Relaxed structures: Pmmn Cu3Al(100) on I4/mcm AgAuF4(101)

3 cells of Cu3Al(100) on 2 of AgAuF4(101), with [01-1] along [1-1-1]; the film is strained by +1.1% and −1.5% in the plane and +0.2% along its normal. The learned potential PET-MAD placed the film on the substrate, for up to three pairs of terminations. DFT then relaxed up to 6 Å on each side of the interface, with the rest of the substrate held and the rest of the film rigid, and the same atoms of each slab alone.

The interface (20 Ag, 18 Al, 20 Au, 54 Cu and 80 F atoms), relaxed in r2SCAN+rVV10:
192
Lattice="2.8116 6.0894 0 -8.4349 6.0894 0 0 0 51.84" pbc="T T F"
F -4.515 5.932 6.577
F -4.556 3.489 7.759
Au -5.535 5.15 7.965
F -6.518 6.805 8.227
F -1.239 1.208 8.918
F -3.776 7.201 9.054
Ag -2.948 2.689 9.162
Ag -5.597 8.77 9.187
F -3.827 10.412 9.38
F 1.744 4.805 10.112
Au -0.147 0.427 10.325
F -3.679 4.741 10.251
Au -2.783 6.441 10.504
F 0.798 2.126 10.55
F -1.874 8.133 10.766
F -1.893 2.547 11.455
F -4.676 8.577 11.47
Ag 0.029 4.105 11.72
Ag -5.685 4.155 11.664
F -7.523 5.782 11.795
F -1.77 5.68 11.981
F -4.697 6.143 12.756
F 0.963 6.199 12.753
Au -5.644 7.833 12.981
Au -0.024 7.868 12.984
F -3.819 3.446 13.203
F -6.583 9.524 13.216
F -0.983 3.865 13.983
F -3.795 9.954 13.983
Ag -2.812 5.487 14.247
Ag -5.623 11.576 14.247
F -6.606 7.109 14.511
F -0.983 7.109 14.511
F -0.983 1.41 15.261
F -3.795 7.5 15.261
Au 0 3.091 15.494
Au -2.812 9.181 15.494
F -4.64 4.773 15.727
F 0.983 4.773 15.727
F -1.828 5.163 16.477
F -4.64 11.252 16.477
Ag -5.623 6.785 16.741
Ag 0 6.785 16.741
F 0.983 2.318 17.005
F -1.828 8.408 17.005
F -1.828 2.708 17.755
F -4.64 8.798 17.755
Au -2.812 4.39 17.988
Au -5.623 10.479 17.988
F -3.795 6.071 18.221
F 1.828 6.071 18.221
F -6.606 6.461 18.971
F -0.983 6.461 18.971
Ag 0 1.994 19.235
Ag -2.812 8.083 19.235
F -3.795 3.616 19.499
F -6.606 9.706 19.499
F -0.983 4.006 20.249
F -3.795 10.096 20.249
Au -5.623 5.688 20.482
Au 0 5.688 20.482
F -4.64 7.369 20.715
F 0.983 7.369 20.715
F -7.452 7.759 21.465
F -1.828 7.759 21.465
Ag -2.812 3.292 21.729
Ag -5.623 9.382 21.729
F -4.64 4.915 21.993
F 0.983 4.915 21.993
F -1.828 5.305 22.743
F -4.64 11.394 22.743
Au 0 0.897 22.976
Au -2.812 6.986 22.976
F -0.983 2.578 23.209
F -3.795 8.667 23.209
F -3.795 2.968 23.959
F -6.606 9.057 23.959
Ag -5.623 4.59 24.223
Ag 0 4.59 24.223
F -3.795 6.213 24.487
F 1.828 6.213 24.487
F -6.606 6.603 25.237
F -0.983 6.603 25.237
Au -2.812 2.195 25.47
Au -5.623 8.284 25.47
F -1.828 3.876 25.703
F -4.64 9.965 25.703
F -4.64 4.266 26.453
F 0.983 4.266 26.453
Ag -2.812 5.889 26.717
Ag -5.623 11.978 26.717
F -1.828 1.421 26.981
F -4.64 7.511 26.981
F 0.814 1.901 27.738
F -1.968 7.982 27.774
Au -0.072 3.633 27.938
Au -2.852 9.713 27.994
F -0.834 5.41 28.192
F -6.521 5.355 28.296
F -3.421 4.594 28.76
F 1.911 5.289 28.973
Ag -3.87 6.633 29.24
Ag -0.135 7.455 29.325
F -1.129 2.861 29.365
F -3.92 8.919 29.442
Ag 0.376 0.868 29.869
Au -5.946 10.312 30.698
F -5.778 7.178 30.833
F -1.815 6.848 31.032
Au -2.35 4.882 31.156
F -2.944 2.952 31.314
F -5.703 4.494 31.315
F 0.018 2.452 31.604
Al -5.734 6.003 32.024
Al 0.987 3.512 32.473
Ag -1.906 8.797 32.651
Au -4.86 9.311 32.834
F -4.387 6.138 33.042
F 0.493 5.052 33.087
F -7.039 6.315 33.074
F -1.766 6.194 33.665
F 0.635 2.702 34.001
Al -1.311 7.418 34.811
Cu -1.791 2.246 34.935
Cu -3.833 3.77 34.902
Cu 0.933 5.822 34.938
Cu -8 6.894 34.932
Cu -3.342 8.936 34.884
Cu -1.493 4.663 34.974
Cu -3.851 6.321 34.984
Cu -5.69 8.063 35.006
Cu -5.328 10.524 35.005
Al -1.047 0.948 36.94
Cu -0.829 3.503 36.947
Cu -5.302 4.062 36.924
Cu 1.491 4.493 36.947
Al -2.972 5.052 36.949
Cu -0.604 6.041 36.91
Cu -2.719 7.579 36.919
Cu -3.21 2.497 36.986
Cu -7.377 5.585 36.957
Cu -5.116 6.593 36.969
Cu -7.169 8.082 36.995
Al -4.799 9.124 37.001
Cu -1.75 2.293 39.031
Al 0.591 3.307 39.045
Cu -3.847 3.818 39.042
Cu -1.512 4.815 39.034
Al -5.959 5.331 39.043
Cu 0.833 5.842 39.021
Cu -3.628 6.369 39.04
Al -1.285 7.347 39.035
Cu -3.367 8.872 39.038
Cu -8.069 6.84 39.059
Cu -5.718 7.879 39.067
Cu -5.501 10.429 39.053
Al -1.084 0.982 41.131
Cu -3.201 2.506 41.13
Cu -0.857 3.53 41.132
Cu -5.304 4.029 41.132
Cu 1.485 4.536 41.13
Al -2.958 5.042 41.131
Cu -7.417 5.56 41.132
Cu -0.618 6.059 41.132
Cu -5.075 6.565 41.13
Cu -2.731 7.59 41.132
Cu -7.179 8.088 41.132
Al -4.833 9.101 41.131
Cu -1.74 2.308 43.2
Al 0.597 3.331 43.212
Cu -3.842 3.843 43.202
Cu -1.511 4.843 43.204
Al -5.963 5.361 43.212
Cu 0.844 5.873 43.202
Cu -3.615 6.367 43.2
Cu -8.072 6.873 43.204
Al -1.277 7.391 43.212
Cu -5.716 7.902 43.202
Cu -3.386 8.902 43.204
Cu -5.489 10.427 43.2
Cu -3.185 2.508 45.278
Cu -0.844 3.527 45.285
Cu -5.297 4.032 45.276
Cu 1.501 4.538 45.278
Cu -7.404 5.556 45.285
Cu -0.611 6.062 45.276
Cu -5.059 6.568 45.278
Cu -2.718 7.586 45.285
Cu -7.171 8.092 45.276
Al -1.079 0.991 45.371
Al -2.953 5.05 45.371
Al -4.828 9.11 45.371

The slab of I4/mcm AgAuF4(101) alone (20 Ag, 20 Au and 80 F atoms), relaxed in r2SCAN+rVV10:
120
Lattice="2.8116 6.0894 0 -8.4349 6.0894 0 0 0 40.96" pbc="T T F"
F -4.515 5.932 6.578
F -4.556 3.489 7.76
Au -5.535 5.15 7.966
F -6.518 6.805 8.228
F -1.239 1.208 8.919
F -3.776 7.201 9.055
Ag -2.948 2.689 9.163
Ag -5.597 8.77 9.189
F -3.827 10.412 9.381
F 1.744 4.805 10.113
Au -0.147 0.427 10.326
F -3.679 4.741 10.252
Au -2.783 6.441 10.505
F 0.798 2.126 10.552
F -1.874 8.133 10.767
F -1.893 2.547 11.456
F -4.676 8.577 11.471
Ag 0.029 4.105 11.721
Ag -5.685 4.155 11.665
F -7.523 5.782 11.796
F -1.77 5.68 11.983
F -4.697 6.143 12.757
F 0.963 6.199 12.754
Au -5.644 7.833 12.982
Au -0.024 7.868 12.985
F -3.819 3.446 13.204
F -6.583 9.524 13.217
F -0.983 3.865 13.984
F -3.795 9.954 13.984
Ag -2.812 5.487 14.248
Ag -5.623 11.576 14.248
F -6.606 7.109 14.513
F -0.983 7.109 14.513
F -0.983 1.41 15.262
F -3.795 7.5 15.262
Au 0 3.091 15.495
Au -2.812 9.181 15.495
F -4.64 4.773 15.729
F 0.983 4.773 15.729
F -1.828 5.163 16.478
F -4.64 11.252 16.478
Ag -5.623 6.785 16.742
Ag 0 6.785 16.742
F 0.983 2.318 17.006
F -1.828 8.408 17.006
F -1.828 2.708 17.756
F -4.64 8.798 17.756
Au -2.812 4.39 17.989
Au -5.623 10.479 17.989
F -3.795 6.071 18.223
F 1.828 6.071 18.223
F -6.606 6.461 18.972
F -0.983 6.461 18.972
Ag 0 1.994 19.236
Ag -2.812 8.083 19.236
F -3.795 3.616 19.5
F -6.606 9.706 19.5
F -0.983 4.006 20.25
F -3.795 10.096 20.25
Au -5.623 5.688 20.483
Au 0 5.688 20.483
F -4.64 7.369 20.717
F 0.983 7.369 20.717
F -7.452 7.759 21.466
F -1.828 7.759 21.466
Ag -2.812 3.292 21.73
Ag -5.623 9.382 21.73
F -4.64 4.915 21.994
F 0.983 4.915 21.994
F -1.828 5.305 22.744
F -4.64 11.394 22.744
Au 0 0.897 22.977
Au -2.812 6.986 22.977
F -0.983 2.578 23.211
F -3.795 8.667 23.211
F -3.795 2.968 23.96
F -6.606 9.057 23.96
Ag -5.623 4.59 24.224
Ag 0 4.59 24.224
F -3.795 6.213 24.488
F 1.828 6.213 24.488
F -6.606 6.603 25.238
F -0.983 6.603 25.238
Au -2.812 2.195 25.471
Au -5.623 8.284 25.471
F -1.828 3.876 25.705
F -4.64 9.965 25.705
F -4.64 4.266 26.454
F 0.983 4.266 26.454
Ag -2.812 5.889 26.718
Ag -5.623 11.978 26.718
F -1.828 1.421 26.982
F -4.64 7.511 26.982
F -1.856 7.939 27.742
F -7.433 7.924 27.751
Au 0.019 3.502 27.974
Au -2.801 9.627 27.975
F -6.568 5.221 28.214
F -0.962 5.175 28.2
F 1.759 5.69 28.978
F -3.737 5.612 29.125
Ag -0.033 7.274 29.231
Ag -5.573 7.213 29.285
F -0.932 2.727 29.496
F -3.776 8.885 29.477
F -6.559 9.298 30.182
F -3.611 3.178 30.373
Au -5.646 10.996 30.443
Au -2.67 4.88 30.593
F -7.568 6.62 30.696
F -1.752 6.592 30.812
F -4.58 7.059 31.543
Ag -2.818 8.688 31.746
Ag 0.104 2.568 31.767
F -4.648 10.215 31.886
F -1.556 4.108 31.988
F -4.722 4.569 32.699
Au -5.699 6.236 32.951
F -6.69 7.897 33.144
F -6.743 5.453 34.32

The strained slab of Pmmn Cu3Al(100) alone (18 Al and 54 Cu atoms), relaxed in r2SCAN+rVV10:
72
Lattice="2.8116 6.0894 0 -8.4349 6.0894 0 0 0 24" pbc="T T F"
Al 0.517 3.372 6.691
Al -6.043 5.402 6.691
Al -1.357 7.431 6.691
Cu 0.281 0.842 6.799
Cu -1.827 2.366 6.795
Cu -3.938 3.893 6.807
Cu -1.593 4.902 6.799
Cu 0.749 5.923 6.807
Cu -3.701 6.426 6.795
Cu -5.812 7.953 6.807
Cu -3.468 8.961 6.799
Cu -5.576 10.485 6.795
Al -1.173 1.048 8.866
Cu -3.293 2.567 8.864
Cu -0.931 3.596 8.864
Cu -5.395 4.097 8.888
Cu 1.393 4.597 8.864
Al -3.047 5.107 8.866
Cu -7.491 5.626 8.864
Cu -0.709 6.126 8.889
Cu -5.167 6.627 8.864
Cu -2.805 7.656 8.864
Cu -7.269 8.156 8.889
Al -4.921 9.167 8.867
Cu 0.278 0.836 10.95
Cu -1.837 2.374 10.949
Cu -3.935 3.885 10.949
Cu -1.597 4.895 10.95
Cu 0.752 5.915 10.949
Cu -3.712 6.434 10.949
Cu -5.809 7.945 10.949
Cu -3.471 8.955 10.95
Cu -5.586 10.493 10.949
Al 0.51 3.379 10.956
Al -6.051 5.408 10.956
Al -1.365 7.438 10.956
Al -1.178 1.038 13.038
Cu -3.295 2.562 13.037
Cu -0.951 3.586 13.039
Cu -5.398 4.085 13.039
Cu 1.391 4.592 13.037
Al -3.052 5.098 13.038
Cu -7.511 5.616 13.039
Cu -0.712 6.115 13.039
Cu -5.17 6.621 13.037
Cu -2.825 7.646 13.039
Cu -7.273 8.145 13.039
Al -4.927 9.157 13.038
Cu 0.269 0.839 15.111
Cu -1.834 2.364 15.107
Al 0.503 3.387 15.119
Cu -3.936 3.899 15.109
Cu -1.606 4.899 15.111
Al -6.057 5.417 15.119
Cu 0.75 5.929 15.109
Cu -3.709 6.423 15.107
Al -1.371 7.447 15.119
Cu -5.81 7.958 15.109
Cu -3.48 8.958 15.111
Cu -5.583 10.483 15.107
Cu -3.279 2.564 17.185
Cu -0.938 3.583 17.192
Cu -5.391 4.088 17.183
Cu 1.407 4.594 17.185
Cu -7.499 5.612 17.192
Cu -0.705 6.118 17.183
Cu -5.153 6.624 17.185
Cu -2.812 7.642 17.192
Cu -7.265 8.148 17.183
Al -1.173 1.047 17.278
Al -3.047 5.106 17.278
Al -4.922 9.166 17.278
